Relaxed surfaces of OsRh6Ir4 (C2/m)

Miller indices refer to the conventional cell with roughly a = 13.8 Å, b = 3.8 Å, c = 6.0 Å, beta = 105.3°. A slab's termination, or an adsorbate's site, needn't be the most stable one. Unless it was free, the lattice is the bulk crystal's, which may come from another functional.

A (51-1) slab (16 Ir, 4 Os and 24 Rh atoms), relaxed in RPBE:
44
Lattice="7.2344 0 0 0.5331 9.8372 0 0 0 21.1122" pbc="T T F"
Rh 3.582 2.051 7.219
Rh 0.539 5.671 7.237
Rh 7.27 8.371 7.227
Os 1.549 0.298 7.33
Ir 6.213 1.185 7.265
Ir 1.019 2.94 7.262
Rh 5.696 3.852 7.255
Rh 3.089 4.768 7.259
Rh 5.14 6.594 7.262
Ir 2.575 7.496 7.288
Ir 4.636 9.259 7.286
Ir 7.23 0.018 9.422
Ir 2.047 1.797 9.429
Os 6.703 2.701 9.431
Ir 6.182 5.353 9.449
Rh 4.679 0.93 9.473
Ir 4.152 3.588 9.466
Rh 1.52 4.45 9.456
Rh 3.631 6.248 9.48
Rh 1.027 7.125 9.454
Rh 5.696 8.069 9.453
Rh 3.106 8.961 9.457
Rh 0.5 1.506 11.632
Ir 7.213 4.167 11.646
Rh 6.687 6.825 11.639
Rh 3.104 0.63 11.658
Ir 5.184 2.402 11.663
Rh 2.612 3.305 11.656
Os 4.663 5.054 11.681
Ir 2.084 5.957 11.684
Ir 4.135 7.737 11.69
Rh 1.558 8.631 11.655
Rh 6.203 9.523 11.659
Ir 1.556 0.259 13.824
Rh 6.226 1.161 13.85
Ir 5.152 6.57 13.847
Os 2.582 7.457 13.782
Ir 7.262 8.333 13.826
Rh 3.592 2.084 13.875
Rh 1.042 2.987 13.853
Rh 5.67 3.903 13.857
Ir 3.112 4.815 13.851
Rh 0.55 5.704 13.893
Rh 4.629 9.221 13.885

A (51-1) slab with N added as an adsorbate (16 Ir, 1 N, 4 Os and 24 Rh atoms), relaxed in RPBE with the first 22 atoms held:
45
Lattice="7.2344 0 0 0.5331 9.8372 0 0 0 21.1122" pbc="T T F"
Ir 6.213 1.185 6.015
Rh 3.582 2.051 5.969
Ir 1.019 2.94 6.012
Rh 5.696 3.852 6.005
Rh 3.089 4.768 6.009
Rh 0.539 5.671 5.987
Rh 5.14 6.594 6.012
Ir 2.575 7.496 6.038
Rh 7.27 8.371 5.977
Ir 4.636 9.259 6.036
Os 1.549 0.298 6.08
Ir 7.23 0.018 8.172
Rh 4.679 0.93 8.223
Ir 2.047 1.797 8.179
Os 6.703 2.701 8.181
Ir 4.152 3.588 8.216
Rh 1.52 4.45 8.206
Ir 6.182 5.353 8.199
Rh 3.631 6.248 8.23
Rh 1.027 7.125 8.204
Rh 5.696 8.069 8.203
Rh 3.106 8.961 8.207
Rh 3.095 0.616 10.411
Rh 0.495 1.498 10.372
Ir 5.178 2.407 10.399
Rh 2.608 3.305 10.398
Ir 7.213 4.171 10.384
Os 4.66 5.057 10.424
Ir 2.078 5.974 10.443
Rh 6.7 6.829 10.392
Rh 1.565 8.639 10.385
Rh 6.219 9.527 10.405
Ir 4.126 7.743 10.45
Ir 1.571 0.376 12.629
Rh 6.177 1.223 12.59
Rh 3.602 2.086 12.632
Rh 1.04 2.977 12.604
Rh 5.67 3.899 12.599
Ir 3.118 4.792 12.601
Rh 0.538 5.641 12.626
Ir 5.164 6.559 12.607
Os 2.66 7.359 12.601
Ir 7.17 8.322 12.633
Rh 4.683 9.231 12.63
N 1.605 8.605 13.636

A (51-1) slab with N added as an adsorbate (16 Ir, 1 N, 4 Os and 24 Rh atoms), relaxed in RPBE with the first 22 atoms held:
45
Lattice="7.2344 0 0 0.5331 9.8372 0 0 0 21.1122" pbc="T T F"
Ir 6.213 1.185 6.015
Rh 3.582 2.051 5.969
Ir 1.019 2.94 6.012
Rh 5.696 3.852 6.005
Rh 3.089 4.768 6.009
Rh 0.539 5.671 5.987
Rh 5.14 6.594 6.012
Ir 2.575 7.496 6.038
Rh 7.27 8.371 5.977
Ir 4.636 9.259 6.036
Os 1.549 0.298 6.08
Ir 7.23 0.018 8.172
Rh 4.679 0.93 8.223
Ir 2.047 1.797 8.179
Os 6.703 2.701 8.181
Ir 4.152 3.588 8.216
Rh 1.52 4.45 8.206
Ir 6.182 5.353 8.199
Rh 3.631 6.248 8.23
Rh 1.027 7.125 8.204
Rh 5.696 8.069 8.203
Rh 3.106 8.961 8.207
Rh 3.099 0.629 10.407
Rh 0.503 1.506 10.365
Ir 5.179 2.403 10.404
Rh 2.613 3.318 10.409
Ir 7.227 4.17 10.395
Os 4.651 5.07 10.437
Ir 2.085 5.952 10.395
Rh 6.702 6.823 10.387
Ir 4.13 7.725 10.446
Rh 1.557 8.614 10.404
Rh 6.204 9.529 10.391
Ir 1.546 0.263 12.579
Rh 6.226 1.174 12.589
Rh 3.594 2.09 12.627
Rh 1.023 2.938 12.587
Rh 5.682 3.903 12.606
Ir 5.216 6.574 12.589
Os 2.615 7.551 12.593
Ir 7.209 8.391 12.56
Rh 4.643 9.224 12.635
Ir 3.149 4.72 12.663
Rh 0.499 5.691 12.719
N 2.189 6.06 13.707

A (51-1) slab with O added as an adsorbate (16 Ir, 1 O, 4 Os and 24 Rh atoms), relaxed in RPBE with the first 22 atoms held:
45
Lattice="7.2344 0 0 0.5331 9.8372 0 0 0 21.1122" pbc="T T F"
Ir 6.213 1.185 6.015
Rh 3.582 2.051 5.969
Ir 1.019 2.94 6.012
Rh 5.696 3.852 6.005
Rh 3.089 4.768 6.009
Rh 0.539 5.671 5.987
Rh 5.14 6.594 6.012
Ir 2.575 7.496 6.038
Rh 7.27 8.371 5.977
Ir 4.636 9.259 6.036
Os 1.549 0.298 6.08
Ir 7.23 0.018 8.172
Rh 4.679 0.93 8.223
Ir 2.047 1.797 8.179
Os 6.703 2.701 8.181
Ir 4.152 3.588 8.216
Rh 1.52 4.45 8.206
Ir 6.182 5.353 8.199
Rh 3.631 6.248 8.23
Rh 1.027 7.125 8.204
Rh 5.696 8.069 8.203
Rh 3.106 8.961 8.207
Rh 3.098 0.626 10.399
Rh 0.515 1.501 10.383
Ir 5.189 2.399 10.41
Rh 2.614 3.31 10.405
Ir 7.22 4.17 10.392
Os 4.662 5.058 10.424
Ir 2.091 5.96 10.42
Rh 6.693 6.829 10.379
Ir 4.128 7.734 10.433
Rh 1.567 8.626 10.406
Rh 6.191 9.527 10.42
Rh 6.234 1.168 12.588
Rh 3.621 2.145 12.623
Rh 1.051 2.981 12.593
Rh 5.681 3.905 12.601
Ir 3.117 4.845 12.59
Rh 0.574 5.729 12.634
Ir 5.204 6.529 12.585
Os 2.599 7.456 12.612
Ir 7.207 8.334 12.559
Ir 1.532 0.323 12.651
Rh 4.671 9.222 12.691
O 3.003 8.877 13.944

A (51-1) slab with O added as an adsorbate (16 Ir, 1 O, 4 Os and 24 Rh atoms), relaxed in RPBE with the first 22 atoms held:
45
Lattice="7.2344 0 0 0.5331 9.8372 0 0 0 21.1122" pbc="T T F"
Ir 6.213 1.185 6.015
Rh 3.582 2.051 5.969
Ir 1.019 2.94 6.012
Rh 5.696 3.852 6.005
Rh 3.089 4.768 6.009
Rh 0.539 5.671 5.987
Rh 5.14 6.594 6.012
Ir 2.575 7.496 6.038
Rh 7.27 8.371 5.977
Ir 4.636 9.259 6.036
Os 1.549 0.298 6.08
Ir 7.23 0.018 8.172
Rh 4.679 0.93 8.223
Ir 2.047 1.797 8.179
Os 6.703 2.701 8.181
Ir 4.152 3.588 8.216
Rh 1.52 4.45 8.206
Ir 6.182 5.353 8.199
Rh 3.631 6.248 8.23
Rh 1.027 7.125 8.204
Rh 5.696 8.069 8.203
Rh 3.106 8.961 8.207
Rh 3.104 0.629 10.402
Rh 0.5 1.507 10.369
Ir 5.172 2.403 10.423
Rh 2.607 3.308 10.404
Ir 7.222 4.167 10.404
Os 4.671 5.053 10.429
Ir 2.084 5.966 10.429
Rh 6.694 6.831 10.384
Ir 4.139 7.74 10.433
Rh 1.573 8.655 10.412
Rh 6.209 9.528 10.403
Os 2.587 7.476 12.525
Rh 6.151 1.159 12.596
Rh 5.666 3.9 12.604
Ir 3.133 4.868 12.6
Rh 0.551 5.695 12.629
Ir 5.161 6.562 12.593
Ir 7.282 8.345 12.568
Rh 4.682 9.174 12.63
Ir 1.532 0.212 12.682
Rh 3.621 2.099 12.705
Rh 1.046 3.016 12.676
O 2.008 1.684 13.908

A (51-1) slab with O added as an adsorbate (16 Ir, 1 O, 4 Os and 24 Rh atoms), relaxed in RPBE with the first 22 atoms held:
45
Lattice="7.2344 0 0 0.5331 9.8372 0 0 0 21.1122" pbc="T T F"
Ir 6.213 1.185 6.015
Rh 3.582 2.051 5.969
Ir 1.019 2.94 6.012
Rh 5.696 3.852 6.005
Rh 3.089 4.768 6.009
Rh 0.539 5.671 5.987
Rh 5.14 6.594 6.012
Ir 2.575 7.496 6.038
Rh 7.27 8.371 5.977
Ir 4.636 9.259 6.036
Os 1.549 0.298 6.08
Ir 7.23 0.018 8.172
Rh 4.679 0.93 8.223
Ir 2.047 1.797 8.179
Os 6.703 2.701 8.181
Ir 4.152 3.588 8.216
Rh 1.52 4.45 8.206
Ir 6.182 5.353 8.199
Rh 3.631 6.248 8.23
Rh 1.027 7.125 8.204
Rh 5.696 8.069 8.203
Rh 3.106 8.961 8.207
Rh 3.098 0.622 10.411
Rh 0.501 1.496 10.374
Ir 5.184 2.403 10.399
Rh 2.611 3.308 10.396
Ir 7.214 4.173 10.385
Os 4.663 5.055 10.418
Ir 2.079 5.974 10.437
Rh 6.695 6.829 10.389
Ir 4.122 7.745 10.443
Rh 1.564 8.639 10.39
Rh 6.216 9.52 10.406
Ir 1.574 0.365 12.632
Rh 6.191 1.206 12.588
Rh 3.601 2.092 12.624
Rh 1.047 2.966 12.593
Rh 5.668 3.9 12.596
Ir 3.12 4.807 12.593
Rh 0.541 5.65 12.623
Ir 5.163 6.576 12.596
Os 2.655 7.359 12.605
Ir 7.184 8.324 12.633
Rh 4.676 9.225 12.619
O 1.645 8.565 13.807
